Relaxed structures: InAs0.875Sb0.125/AlSb on AlAs0.25Sb0.75(001)

Each layer is strained to the substrate's lattice, and an alloy is one quasirandom cell.

Bulk InAs0.875Sb0.125, strained in its (001) plane (InAs0.875Sb0.125), relaxed in r2SCAN+rVV10:
{"group": "C2", "cell": {"a": 12.08, "b": 12.08, "c": 12.513, "beta": 90.0}, "sites": [["As", "4c", 0.123, 0.1255, 0.6228], ["As", "4c", 0.123, 0.1247, 0.1272], ["As", "4c", 0.1245, 0.3729, 0.3772], ["As", "4c", 0.1246, 0.8774, 0.8726], ["As", "4c", 0.1254, 0.877, 0.3771], ["As", "4c", 0.1259, 0.3725, 0.8729], ["As", "4c", 0.1271, 0.6246, 0.6228], ["In", "2a", 0, 0.0005, 0], ["In", "2a", 0, 0.4889, 0], ["In", "2b", 0, 0.0015, 0.5], ["In", "2b", 0, 0.5001, 0.5], ["In", "4c", 0.0007, 0.2491, 0.7483], ["In", "4c", 0.0052, 0.755, 0.7431], ["In", "4c", 0.2446, 0.9958, 0.7414], ["In", "4c", 0.2452, 0.255, 0.0072], ["In", "4c", 0.2493, 0.2493, 0.5016], ["In", "4c", 0.2498, 0.0002, 0.2501], ["Sb", "4c", 0.1267, 0.6255, 0.1268]]}

A superlattice of the two layers (24 Al, 21 As, 24 In and 27 Sb atoms), relaxed in r2SCAN:
96
Lattice="8.5419 0 0 0 8.5419 0 0 0 37.6059" pbc="T T T"
In 0.096 4.276 0.719
In 4.168 4.267 0.729
In 4.273 0 0.829
In 0.002 8.539 0.822
Sb 6.405 4.278 2.348
As 2.131 4.275 2.369
As 2.137 8.538 2.37
As 6.408 8.54 2.374
In 2.143 2.133 3.912
In 2.137 6.409 3.929
In 6.397 2.059 3.993
In 6.404 6.489 4.009
As 0.019 2.123 5.468
As 4.25 2.123 5.507
As 0.019 6.419 5.51
As 4.251 6.42 5.516
In 0.012 0.023 7.032
In 0.001 4.249 7.014
In 4.272 4.269 7.047
In 4.259 0.003 7.066
As 2.118 0.024 8.578
As 6.423 0.023 8.579
As 2.12 4.247 8.579
As 6.425 4.247 8.578
In 2.055 6.418 10.063
In 6.496 6.405 10.083
In 2.134 2.121 10.153
In 6.41 2.135 10.173
As 0.014 2.117 11.71
As 4.258 2.105 11.712
As 0.018 6.431 11.706
Sb 4.263 6.423 11.718
In 0.082 4.273 13.21
In 0.004 0.006 13.301
In 4.175 4.171 13.308
In 4.274 0.085 13.398
As 2.113 0.019 14.894
As 6.435 0.023 14.902
As 2.102 4.253 14.896
Sb 6.428 4.257 14.896
In 2.134 6.411 16.424
In 2.108 2.133 16.46
In 6.406 6.497 16.515
In 6.43 2.054 16.554
As 4.245 2.12 18.039
As 0.024 6.423 18.039
As 4.245 6.424 18.033
As 0.025 2.119 18.088
Al 4.267 4.273 19.333
Al 4.245 0 19.364
Al 0.003 4.281 19.351
Al 0.024 8.532 19.382
Sb 2.14 4.275 20.917
Sb 6.401 4.275 20.907
Sb 6.401 8.538 20.912
Sb 2.14 8.538 20.959
Al 2.137 2.145 22.496
Al 6.404 2.136 22.478
Al 2.139 6.397 22.503
Al 6.402 6.406 22.485
Sb 4.275 2.138 24.06
Sb 8.537 2.138 24.057
Sb 4.275 6.403 24.067
Sb 8.537 6.404 24.06
Al 4.272 0.001 25.631
Al 8.54 0.001 25.628
Al 4.273 4.269 25.634
Al 8.539 4.27 25.631
Sb 2.134 0 27.201
Sb 6.407 0 27.202
Sb 2.134 4.27 27.2
Sb 6.407 4.27 27.201
Al 2.135 2.136 28.773
Al 6.407 2.138 28.77
Al 2.135 6.405 28.772
Al 6.407 6.404 28.769
Sb 4.273 2.14 30.34
Sb 8.539 2.139 30.344
Sb 4.273 6.402 30.34
Sb 8.539 6.401 30.34
Al 4.28 0.001 31.901
Al 0 4.272 31.921
Al 4.271 4.27 31.92
Al 8.532 8.54 31.903
Sb 2.136 8.54 33.446
Sb 2.136 4.272 33.495
Sb 6.406 4.272 33.497
Sb 6.405 8.54 33.49
Al 2.136 2.109 35.036
Al 2.145 6.432 35.042
Al 6.406 2.134 35.069
Al 6.397 6.407 35.074
Sb 0.017 2.107 36.605
Sb 4.254 2.103 36.603
Sb 0.017 6.438 36.596
Sb 4.255 6.433 36.616
